Relaxed structures: P4mm BaTiO3(100) on I-42d CuInSe2(110)

6 cells of BaTiO3(100) on 2 of CuInSe2(110), with [001] along [1-10]; the film is strained by +1.3% and −2.6% in the plane and +1.8% along its normal. The learned potential PET-MAD placed the film on the substrate, for up to three pairs of terminations. DFT then relaxed up to 6 Å on each side of the interface, with the rest of the substrate held and the rest of the film rigid, and the same atoms of each slab alone.

The interface (30 Ba, 22 Cu, 22 In, 90 O, 44 Se and 30 Ti atoms), relaxed in r2SCAN+rVV10:
238
Lattice="4.7131 6.689 0 -9.4933 6.689 0 0 0 56" pbc="T T F"
Se -6.941 7.616 7.436
Se 0.162 7.616 7.436
Se -2.388 4.078 7.603
Se -4.778 10.767 7.603
In -9.012 6.515 8.307
In -1.908 6.515 8.307
Cu -6.826 9.763 8.324
Cu 0.277 9.763 8.324
Cu -6.184 6.815 9.545
Cu 0.919 6.815 9.545
Se -5.91 4.343 9.648
Se 1.193 4.343 9.648
In -1.187 3.265 9.749
In -3.577 9.954 9.749
Se -3.761 7.378 9.88
Se 3.342 7.378 9.88
Se -7.209 7.451 11.648
Se -0.106 7.451 11.648
In -4.744 3.377 11.772
In 2.359 3.377 11.772
Cu -2.399 6.683 11.755
Cu 4.705 6.683 11.755
Se -2.302 4.273 11.906
Se -4.692 10.962 11.906
Se -1.115 0.937 13.696
Se -3.506 7.626 13.696
Cu -1.195 3.345 13.82
In -5.942 6.689 13.82
In 1.161 6.689 13.82
Cu -3.585 10.034 13.82
Se 1.099 4.08 13.943
Se -1.291 10.769 13.943
Se -2.453 4.08 15.742
Se -4.843 10.769 15.742
In 0 0 15.866
Cu -4.747 3.344 15.866
Cu 2.357 3.344 15.866
In -2.39 6.689 15.866
Se -7.057 7.626 15.989
Se 0.046 7.626 15.989
Se -5.862 4.282 17.788
Se 1.241 4.282 17.788
In -1.195 3.345 17.911
Cu -5.942 6.689 17.911
Cu 1.161 6.689 17.911
In -3.585 10.034 17.911
Se -3.648 7.424 18.035
Se 3.455 7.424 18.035
Se -7.199 7.424 19.833
Se -0.096 7.424 19.833
Cu 0 0 19.957
In -4.747 3.344 19.957
In 2.357 3.344 19.957
Cu -2.39 6.689 19.957
Se -2.31 4.282 20.081
Se -4.701 10.971 20.081
Se -1.115 0.937 21.879
Se -3.506 7.626 21.879
Cu -1.195 3.345 22.003
In -5.942 6.689 22.003
In 1.161 6.689 22.003
Cu -3.585 10.034 22.003
Se 1.099 4.08 22.126
Se -1.291 10.769 22.126
Se -4.947 10.802 23.816
Se -2.437 4.011 23.922
In -2.335 6.605 23.992
In 4.662 6.705 24.085
Se -7.111 7.675 24.103
Cu -0.059 10.04 24.125
Cu 2.254 3.408 24.159
Se 0.075 7.604 24.176
In -3.522 10.01 25.825
Cu -5.963 6.567 25.854
Se -3.729 7.427 26.023
Se -5.849 4.215 26.114
In -1.195 3.334 26.167
Se 1.255 4.239 26.182
Cu 1.088 6.652 26.203
Se 3.405 7.4 26.284
Cu -2.106 6.611 27.547
Cu -9.097 6.467 27.603
Se -2.788 4.428 27.823
Se -0.189 7.778 27.841
Se -6.923 7.226 27.906
Se -4.587 10.835 28.008
In -6.969 9.765 28.288
In -0.636 10.274 28.867
O 1.692 3.877 30.053
O -4.64 5.337 30.108
O -1.969 9.078 30.152
O 0.759 9.474 30.424
O -2.536 11.697 30.436
O -1.196 3.264 30.452
Ti -2.77 4.209 30.51
O -1.747 6.085 30.51
Ti -6.182 6.425 30.477
O 1.03 6.539 30.534
O 3.784 7.108 30.497
Ti -0.578 7.443 30.495
O -4.768 8.342 30.452
Ti -3.783 9.817 30.54
Ti 2.661 5.431 30.65
O -7.692 7.79 30.6
Ti 0.148 1.874 30.655
O -5.265 11.083 30.693
O -2.884 4.359 32.393
O -6.023 6.534 32.377
Ba -3.351 7.06 32.435
O -0.595 7.717 32.399
Ba -6.478 9.277 32.45
O -3.612 9.854 32.432
Ba -0.945 10.414 32.448
O 0.21 2.112 32.464
Ba -0.159 4.838 32.48
O 2.547 5.408 32.459
Ba 2.12 8.197 32.483
Ba -4.086 12.608 32.517
O -4.445 5.478 34.446
O 1.057 6.581 34.449
O -7.625 7.688 34.443
O -5.266 11.035 34.44
O -1.3 3.236 34.462
O 1.479 3.81 34.493
O -1.677 6.041 34.474
Ti -6.13 6.439 34.55
O 3.831 7.157 34.482
Ti -0.636 7.554 34.542
O -4.849 8.275 34.478
O -2.103 8.8 34.478
O 0.675 9.407 34.477
Ti -3.777 9.768 34.543
O -2.467 11.62 34.487
Ti 0.177 1.97 34.567
Ti -2.972 4.219 34.555
Ti 2.537 5.313 34.571
O 0.259 2.07 36.44
O -2.905 4.3 36.44
O 2.615 5.415 36.44
O -6.07 6.53 36.44
O -0.549 7.645 36.44
O -3.713 9.874 36.44
Ba -0.186 4.824 36.54
Ba -3.35 7.053 36.54
Ba 2.171 8.168 36.54
Ba -6.514 9.283 36.54
Ba -0.993 10.398 36.54
Ba -4.158 12.628 36.54
O -1.296 3.211 38.488
O 1.483 3.792 38.524
O -4.461 5.44 38.488
O -1.682 6.021 38.524
O 1.06 6.555 38.488
O 3.839 7.136 38.524
O -7.625 7.67 38.488
O -4.846 8.251 38.524
O -2.104 8.785 38.488
O 0.675 9.366 38.524
O -5.268 11.014 38.488
O -2.489 11.596 38.524
Ti 0.164 1.993 38.625
Ti -3.001 4.223 38.625
Ti 2.52 5.338 38.625
Ti -6.165 6.452 38.625
Ti -0.644 7.567 38.625
Ti -3.809 9.797 38.625
O 0.259 2.07 40.488
O -2.905 4.3 40.488
O 2.615 5.415 40.488
O -6.07 6.53 40.488
O -0.549 7.645 40.488
O -3.713 9.874 40.488
Ba -0.186 4.824 40.588
Ba -3.35 7.053 40.588
Ba 2.171 8.168 40.588
Ba -6.514 9.283 40.588
Ba -0.993 10.398 40.588
Ba -4.158 12.628 40.588
O -1.296 3.211 42.537
O -4.461 5.44 42.537
O 1.06 6.555 42.537
O -7.625 7.67 42.537
O -2.104 8.785 42.537
O -5.268 11.014 42.537
O 1.483 3.792 42.572
O -1.682 6.021 42.572
O 3.839 7.136 42.572
O -4.846 8.251 42.572
O 0.675 9.366 42.572
O -2.489 11.596 42.572
Ti 0.164 1.993 42.674
Ti -3.001 4.223 42.674
Ti 2.52 5.338 42.674
Ti -6.165 6.452 42.674
Ti -0.644 7.567 42.674
Ti -3.809 9.797 42.674
O 0.248 2.065 44.571
O -2.916 4.294 44.571
Ba -0.193 4.81 44.587
O 2.605 5.409 44.571
O -6.081 6.524 44.571
Ba -3.358 7.04 44.587
O -0.56 7.639 44.571
Ba 2.163 8.155 44.587
Ba -6.522 9.27 44.587
O -3.724 9.869 44.571
Ba -1.001 10.384 44.587
Ba -4.166 12.614 44.587
O -1.323 3.198 46.619
O -4.488 5.428 46.619
O 1.033 6.543 46.619
O -7.652 7.658 46.619
O -2.131 8.773 46.619
O -5.296 11.002 46.619
Ti 0.188 1.983 46.688
O 1.45 3.773 46.662
Ti -2.976 4.213 46.688
Ti 2.545 5.327 46.688
O -1.714 6.002 46.662
Ti -6.141 6.442 46.688
O 3.807 7.117 46.662
Ti -0.62 7.557 46.688
O -4.879 8.232 46.662
O 0.642 9.347 46.662
Ti -3.784 9.787 46.688
O -2.522 11.576 46.662
Ba -0.195 4.8 48.54
Ba -3.36 7.029 48.54
Ba 2.162 8.144 48.54
Ba -6.524 9.259 48.54
Ba -1.003 10.374 48.54
Ba -4.167 12.603 48.54
O 0.249 2.067 48.565
O -2.915 4.297 48.565
O 2.606 5.412 48.565
O -6.08 6.526 48.565
O -0.559 7.641 48.565
O -3.723 9.871 48.565

The strained slab of P4mm BaTiO3(100) alone (30 Ba, 90 O and 30 Ti atoms), relaxed in r2SCAN+rVV10:
150
Lattice="4.7131 6.689 0 -9.4933 6.689 0 0 0 32" pbc="T T F"
O -1.255 3.251 6.916
O -4.42 5.481 6.916
O 1.101 6.596 6.916
O -7.585 7.71 6.916
O -2.063 8.825 6.916
O -5.227 11.055 6.916
O 1.535 3.851 6.999
O -1.63 6.079 7
O 3.891 7.193 7
O -4.795 8.308 7
O 0.726 9.424 7
O -2.438 11.654 7
Ti 0.207 1.963 7.102
Ti -2.957 4.194 7.102
Ti 2.564 5.309 7.102
Ti -6.121 6.424 7.102
Ti -0.601 7.538 7.102
Ti -3.766 9.768 7.102
Ba -0.158 4.806 8.942
Ba -3.323 7.036 8.943
Ba 2.198 8.151 8.943
Ba -6.488 9.266 8.943
Ba -0.966 10.381 8.943
Ba -4.13 12.61 8.943
O 0.283 2.073 8.955
O -2.881 4.303 8.955
O 2.64 5.418 8.955
O -6.046 6.533 8.955
O -0.525 7.647 8.955
O -3.689 9.877 8.955
Ti 0.195 1.95 11.048
O -1.279 3.216 10.973
O 1.499 3.799 11.003
Ti -2.969 4.18 11.048
Ti 2.551 5.295 11.048
O -4.444 5.445 10.973
O -1.666 6.029 11.003
Ti -6.134 6.41 11.048
O 1.077 6.56 10.973
O 3.855 7.144 11.003
Ti -0.613 7.524 11.048
O -7.608 7.675 10.973
O -4.83 8.258 11.003
O -2.087 8.79 10.973
O 0.691 9.373 11.003
Ti -3.777 9.754 11.048
O -5.252 11.02 10.973
O -2.474 11.603 11.003
O 0.274 2.052 12.951
O -2.89 4.281 12.951
O 2.631 5.396 12.951
O -6.055 6.511 12.951
O -0.534 7.626 12.951
O -3.698 9.855 12.951
Ba -0.17 4.805 13.051
Ba -3.335 7.035 13.051
Ba 2.186 8.149 13.051
Ba -6.499 9.264 13.051
Ba -0.978 10.379 13.051
Ba -4.143 12.609 13.051
O -1.281 3.192 14.999
O 1.498 3.773 15.035
O -4.445 5.422 14.999
O -1.666 6.003 15.035
O 1.076 6.536 14.999
O 3.855 7.117 15.035
O -7.61 7.651 14.999
O -4.831 8.232 15.035
O -2.089 8.766 14.999
O 0.69 9.347 15.035
O -5.253 10.996 14.999
O -2.474 11.577 15.035
Ti 0.179 1.974 15.136
Ti -2.986 4.204 15.136
Ti 2.535 5.319 15.136
Ti -6.15 6.434 15.136
Ti -0.629 7.548 15.136
Ti -3.793 9.778 15.136
O 0.274 2.052 16.999
O -2.89 4.281 16.999
O 2.631 5.396 16.999
O -6.055 6.511 16.999
O -0.534 7.626 16.999
O -3.698 9.855 16.999
Ba -0.17 4.805 17.099
Ba -3.335 7.035 17.099
Ba 2.186 8.149 17.099
Ba -6.499 9.264 17.099
Ba -0.978 10.379 17.099
Ba -4.143 12.609 17.099
O -1.281 3.192 19.048
O -4.445 5.422 19.048
O 1.076 6.536 19.048
O -7.61 7.651 19.048
O -2.089 8.766 19.048
O -5.253 10.996 19.048
O 1.498 3.773 19.083
O -1.666 6.003 19.083
O 3.855 7.117 19.083
O -4.831 8.232 19.083
O 0.69 9.347 19.083
O -2.474 11.577 19.083
Ti 0.179 1.974 19.185
Ti -2.986 4.204 19.185
Ti 2.535 5.319 19.185
Ti -6.15 6.434 19.185
Ti -0.629 7.548 19.185
Ti -3.793 9.778 19.185
O 0.263 2.046 21.082
O -2.901 4.276 21.082
Ba -0.178 4.791 21.098
O 2.62 5.39 21.082
O -6.065 6.505 21.082
Ba -3.342 7.021 21.098
O -0.544 7.62 21.082
Ba 2.179 8.136 21.098
Ba -6.507 9.251 21.098
O -3.709 9.85 21.082
Ba -0.986 10.366 21.098
Ba -4.15 12.595 21.098
O -1.308 3.179 23.13
O -4.473 5.409 23.13
O 1.048 6.524 23.13
O -7.637 7.639 23.13
O -2.116 8.754 23.13
O -5.28 10.983 23.13
Ti 0.203 1.964 23.199
O 1.465 3.754 23.173
Ti -2.961 4.194 23.199
Ti 2.56 5.309 23.199
O -1.699 5.983 23.173
Ti -6.125 6.423 23.199
O 3.822 7.098 23.173
Ti -0.605 7.538 23.199
O -4.864 8.213 23.173
O 0.658 9.328 23.173
Ti -3.769 9.768 23.199
O -2.507 11.558 23.173
O 0.265 2.048 25.076
O -2.9 4.278 25.076
Ba -0.18 4.781 25.051
O 2.621 5.393 25.076
O -6.064 6.508 25.076
Ba -3.344 7.01 25.051
O -0.543 7.623 25.076
Ba 2.177 8.125 25.051
Ba -6.509 9.24 25.051
O -3.708 9.852 25.076
Ba -0.988 10.355 25.051
Ba -4.152 12.585 25.051

The interface (30 Ba, 22 Cu, 22 In, 90 O, 44 Se and 30 Ti atoms), relaxed in r2SCAN+rVV10:
238
Lattice="4.7131 6.689 0 -9.4933 6.689 0 0 0 56" pbc="T T F"
Se -6.941 7.616 7.048
Se 0.162 7.616 7.048
Se -2.388 4.078 7.215
Se -4.778 10.767 7.215
In -9.012 6.515 7.92
In -1.908 6.515 7.92
Cu -6.826 9.763 7.937
Cu 0.277 9.763 7.937
Cu -6.184 6.815 9.157
Cu 0.919 6.815 9.157
Se -5.91 4.343 9.261
Se 1.193 4.343 9.261
In -1.187 3.265 9.362
In -3.577 9.954 9.362
Se -3.761 7.378 9.493
Se 3.342 7.378 9.493
Se -7.209 7.451 11.261
Se -0.106 7.451 11.261
In -4.744 3.377 11.384
In 2.359 3.377 11.384
Cu -2.399 6.683 11.368
Cu 4.705 6.683 11.368
Se -2.302 4.273 11.519
Se -4.692 10.962 11.519
Se -1.115 0.937 13.309
Se -3.506 7.626 13.309
Cu -1.195 3.345 13.433
In -5.942 6.689 13.433
In 1.161 6.689 13.433
Cu -3.585 10.034 13.433
Se 1.099 4.08 13.556
Se -1.291 10.769 13.556
Se -2.453 4.08 15.355
Se -4.843 10.769 15.355
In 0 0 15.478
Cu -4.747 3.344 15.478
Cu 2.357 3.344 15.478
In -2.39 6.689 15.478
Se -7.057 7.626 15.602
Se 0.046 7.626 15.602
Se -5.862 4.282 17.401
Se 1.241 4.282 17.401
In -1.195 3.345 17.524
Cu -5.942 6.689 17.524
Cu 1.161 6.689 17.524
In -3.585 10.034 17.524
Se -3.648 7.424 17.648
Se 3.455 7.424 17.648
Se -7.199 7.424 19.446
Se -0.096 7.424 19.446
Cu 0 0 19.57
In -4.747 3.344 19.57
In 2.357 3.344 19.57
Cu -2.39 6.689 19.57
Se -2.31 4.282 19.693
Se -4.701 10.971 19.693
Se -1.115 0.937 21.492
Se -3.506 7.626 21.492
Cu -1.195 3.345 21.615
In -5.942 6.689 21.615
In 1.161 6.689 21.615
Cu -3.585 10.034 21.615
Se 1.099 4.08 21.739
Se -1.291 10.769 21.739
Se -2.51 4.085 23.478
Se -4.841 10.762 23.51
Cu -7.118 9.991 23.65
In -2.407 6.687 23.683
Se 0.021 7.669 23.739
In -4.784 13.358 23.655
Cu -4.823 3.4 23.762
Se -7.06 7.597 23.787
Se 1.256 4.273 25.524
In -1.157 3.32 25.575
Cu 1.125 6.665 25.618
In -3.589 10.055 25.703
Se -5.857 4.262 25.757
Cu -6.134 6.663 25.824
Se -3.805 7.449 25.76
Se 3.429 7.407 25.796
Cu -2.087 6.606 27.066
Cu -9.071 6.504 27.196
Se -2.272 4.331 27.645
Se 0.028 7.324 27.593
Se -7.09 7.527 27.798
Se -4.768 10.952 27.802
In 2.126 3.456 27.884
In 0.103 9.864 27.926
O 1.367 4.043 29.66
O -4.822 3.41 29.941
Ba -5.107 6.043 30.713
Ba -1.837 3.763 30.832
Ba 0.478 7.158 30.815
Ba -8.211 8.211 30.849
Ba -2.711 9.379 30.768
Ba -5.809 11.596 30.843
O -1.434 1.037 30.926
O -7.783 5.507 30.94
O -2.276 6.638 30.892
O -5.371 8.832 30.93
O -0.575 5.474 32.632
O -3.062 2.224 32.68
O -6.101 4.409 32.711
O -3.421 4.919 32.713
Ti -2.36 6.507 32.728
O -1.009 8.394 32.711
O -7.013 10.04 32.723
O -0.189 2.809 32.752
O 2.067 6.052 32.754
O -6.573 7.22 32.807
Ti 3.2 7.601 32.779
O -3.816 7.717 32.846
Ti -5.473 8.744 32.766
O -4.177 10.535 32.815
Ti -3.11 12.084 32.782
O -9.368 6.615 32.862
Ti 0.045 9.903 33.012
Ti 0.884 4.309 33.054
O -1.495 1.058 34.803
Ba -1.889 3.774 34.846
O 0.895 4.377 34.845
Ba -5.056 6.067 34.837
O -2.206 6.561 34.793
Ba 0.454 7.128 34.843
Ba -8.204 8.17 34.847
Ba -2.747 9.324 34.84
O 0.101 9.934 34.818
O -7.742 5.47 34.855
O -5.438 8.849 34.852
Ba -5.787 11.582 34.85
O -3.007 2.155 36.795
O -0.228 2.736 36.83
O -6.172 4.385 36.795
O -3.393 4.966 36.83
O -0.651 5.499 36.795
O 2.128 6.08 36.83
O -9.336 6.614 36.795
O -6.557 7.195 36.83
O -3.815 7.729 36.795
O -1.036 8.31 36.83
O -6.979 9.959 36.795
O -4.201 10.54 36.83
Ti 0.809 4.282 36.932
Ti -2.356 6.511 36.932
Ti 3.165 7.626 36.932
Ti -5.52 8.741 36.932
Ti 0.001 9.856 36.932
Ti -3.163 12.086 36.932
O 0.904 4.359 38.795
O -2.26 6.589 38.795
O 3.261 7.704 38.795
O -5.424 8.819 38.795
O 0.097 9.933 38.795
O -3.068 12.163 38.795
Ba -1.897 3.768 38.895
Ba -5.061 5.998 38.895
Ba 0.46 7.112 38.895
Ba -8.226 8.227 38.895
Ba -2.705 9.342 38.895
Ba -5.869 11.572 38.895
O -3.007 2.155 40.843
O -6.172 4.385 40.843
O -0.651 5.499 40.843
O -9.336 6.614 40.843
O -3.815 7.729 40.843
O -6.979 9.959 40.843
O -0.228 2.736 40.879
O -3.393 4.966 40.879
O 2.128 6.08 40.879
O -6.557 7.195 40.879
O -1.036 8.31 40.879
O -4.201 10.54 40.879
Ti 0.809 4.282 40.98
Ti -2.356 6.511 40.98
Ti 3.165 7.626 40.98
Ti -5.52 8.741 40.98
Ti 0.001 9.856 40.98
Ti -3.163 12.086 40.98
O 0.904 4.359 42.843
O -2.26 6.589 42.843
O 3.261 7.704 42.843
O -5.424 8.819 42.843
O 0.097 9.933 42.843
O -3.068 12.163 42.843
Ba -1.897 3.768 42.943
Ba -5.061 5.998 42.943
Ba 0.46 7.112 42.943
Ba -8.226 8.227 42.943
Ba -2.705 9.342 42.943
Ba -5.869 11.572 42.943
O -3.016 2.172 44.887
O -0.229 2.765 44.906
Ti 0.829 4.254 44.935
O -6.181 4.401 44.887
O -3.394 4.995 44.906
O -0.66 5.516 44.887
O 2.127 6.11 44.906
Ti -2.335 6.484 44.935
O -9.345 6.631 44.887
O -6.558 7.225 44.906
Ti 3.186 7.599 44.935
O -3.824 7.746 44.887
O -1.037 8.339 44.906
Ti -5.499 8.713 44.935
Ti 0.022 9.828 44.935
O -6.989 9.976 44.887
O -4.202 10.569 44.906
Ti -3.143 12.058 44.935
O -1.454 1.024 46.894
O -4.618 3.254 46.894
O 0.903 4.369 46.894
O -7.782 5.484 46.894
O -2.261 6.598 46.894
O -5.426 8.828 46.894
Ba -1.895 3.755 46.985
Ba -5.06 5.985 46.985
Ba 0.461 7.1 46.985
Ba -8.224 8.214 46.985
Ba -2.703 9.329 46.985
Ba -5.868 11.559 46.985
Ti 0.815 4.245 48.808
Ti -2.35 6.475 48.808
Ti 3.171 7.59 48.808
Ti -5.514 8.705 48.808
Ti 0.007 9.819 48.808
Ti -3.158 12.049 48.808
O -0.197 2.804 48.886
O -3.361 5.034 48.886
O 2.16 6.149 48.886
O -6.525 7.264 48.886
O -1.004 8.379 48.886
O -4.169 10.608 48.886
O -2.993 2.196 48.953
O -6.157 4.426 48.953
O -0.636 5.541 48.953
O -9.322 6.656 48.953
O -3.801 7.771 48.953
O -6.965 10 48.953

The strained slab of P4mm BaTiO3(100) alone (30 Ba, 90 O and 30 Ti atoms), relaxed in r2SCAN+rVV10:
150
Lattice="4.7131 6.689 0 -9.4933 6.689 0 0 0 32" pbc="T T F"
O -1.439 1.034 6.98
O -4.604 3.264 6.98
Ba -1.885 3.762 7.008
O 0.917 4.379 6.98
O -7.768 5.493 6.98
Ba -5.05 5.992 7.008
O -2.247 6.608 6.98
Ba 0.471 7.106 7.008
Ba -8.214 8.221 7.008
O -5.411 8.838 6.98
Ba -2.694 9.336 7.008
Ba -5.858 11.566 7.008
O -3.01 2.165 8.912
O -0.238 2.74 8.889
Ti 0.846 4.278 8.903
O -6.175 4.395 8.912
O -3.402 4.97 8.889
O -0.654 5.51 8.912
O 2.119 6.085 8.889
Ti -2.319 6.508 8.903
O -9.339 6.625 8.912
O -6.567 7.199 8.889
Ti 3.202 7.623 8.903
O -3.818 7.74 8.912
O -1.046 8.314 8.889
Ti -5.483 8.738 8.903
Ti 0.038 9.853 8.903
O -6.982 9.969 8.912
O -4.21 10.544 8.89
Ti -3.127 12.082 8.903
O -1.444 1.024 10.923
O -4.609 3.254 10.923
Ba -1.884 3.772 10.937
O 0.912 4.368 10.923
O -7.773 5.483 10.923
Ba -5.048 6.001 10.937
O -2.252 6.598 10.923
Ba 0.473 7.116 10.937
Ba -8.213 8.231 10.937
O -5.416 8.828 10.923
Ba -2.692 9.346 10.937
Ba -5.856 11.575 10.937
O -3.005 2.154 12.869
O -0.226 2.735 12.905
O -6.17 4.384 12.869
O -3.391 4.965 12.905
O -0.649 5.499 12.869
O 2.13 6.08 12.905
O -9.334 6.614 12.869
O -6.555 7.195 12.905
O -3.813 7.729 12.869
O -1.034 8.31 12.905
O -6.978 9.958 12.869
O -4.199 10.539 12.905
Ti 0.811 4.281 13.006
Ti -2.354 6.511 13.006
Ti 3.167 7.626 13.006
Ti -5.518 8.741 13.006
Ti 0.003 9.855 13.006
Ti -3.161 12.085 13.006
O 0.906 4.359 14.869
O -2.258 6.588 14.869
O 3.263 7.703 14.869
O -5.423 8.818 14.869
O 0.099 9.933 14.869
O -3.066 12.162 14.869
Ba -1.895 3.768 14.969
Ba -5.059 5.997 14.969
Ba 0.462 7.112 14.969
Ba -8.224 8.227 14.969
Ba -2.703 9.342 14.969
Ba -5.867 11.571 14.969
O -3.005 2.154 16.918
O -6.17 4.384 16.918
O -0.649 5.499 16.918
O -9.334 6.614 16.918
O -3.813 7.729 16.918
O -6.978 9.958 16.918
O -0.226 2.735 16.953
O -3.391 4.965 16.953
O 2.13 6.08 16.953
O -6.555 7.195 16.953
O -1.034 8.31 16.953
O -4.199 10.539 16.953
Ti 0.811 4.281 17.055
Ti -2.354 6.511 17.055
Ti 3.167 7.626 17.055
Ti -5.518 8.741 17.055
Ti 0.003 9.855 17.055
Ti -3.161 12.085 17.055
O 0.906 4.359 18.918
O -2.258 6.588 18.918
O 3.263 7.703 18.918
O -5.423 8.818 18.918
O 0.099 9.933 18.918
O -3.066 12.162 18.918
Ba -1.895 3.768 19.018
Ba -5.059 5.997 19.018
Ba 0.462 7.112 19.018
Ba -8.224 8.227 19.018
Ba -2.703 9.342 19.018
Ba -5.867 11.571 19.018
O -3.014 2.171 20.961
O -0.227 2.765 20.98
Ti 0.831 4.254 21.009
O -6.179 4.401 20.961
O -3.392 4.994 20.98
O -0.658 5.516 20.961
O 2.129 6.109 20.98
Ti -2.333 6.483 21.009
O -9.343 6.631 20.961
O -6.556 7.224 20.98
Ti 3.188 7.598 21.009
O -3.822 7.745 20.961
O -1.035 8.339 20.98
Ti -5.497 8.713 21.009
Ti 0.024 9.828 21.009
O -6.987 9.975 20.961
O -4.2 10.569 20.98
Ti -3.141 12.057 21.009
O -1.452 1.024 22.968
O -4.616 3.253 22.968
O 0.905 4.368 22.968
O -7.781 5.483 22.968
O -2.26 6.598 22.968
O -5.424 8.828 22.968
Ba -1.893 3.755 23.059
Ba -5.058 5.984 23.059
Ba 0.463 7.099 23.059
Ba -8.222 8.214 23.059
Ba -2.701 9.329 23.059
Ba -5.866 11.559 23.059
Ti 0.817 4.245 24.883
Ti -2.348 6.474 24.883
Ti 3.173 7.589 24.883
Ti -5.512 8.704 24.883
Ti 0.009 9.819 24.883
Ti -3.156 12.049 24.883
O -2.991 2.196 25.027
O -0.195 2.804 24.96
O -6.155 4.426 25.027
O -3.359 5.034 24.96
O -0.635 5.54 25.027
O 2.162 6.148 24.96
O -9.32 6.655 25.027
O -6.524 7.263 24.96
O -3.799 7.77 25.027
O -1.003 8.378 24.96
O -6.963 10 25.027
O -4.167 10.608 24.96
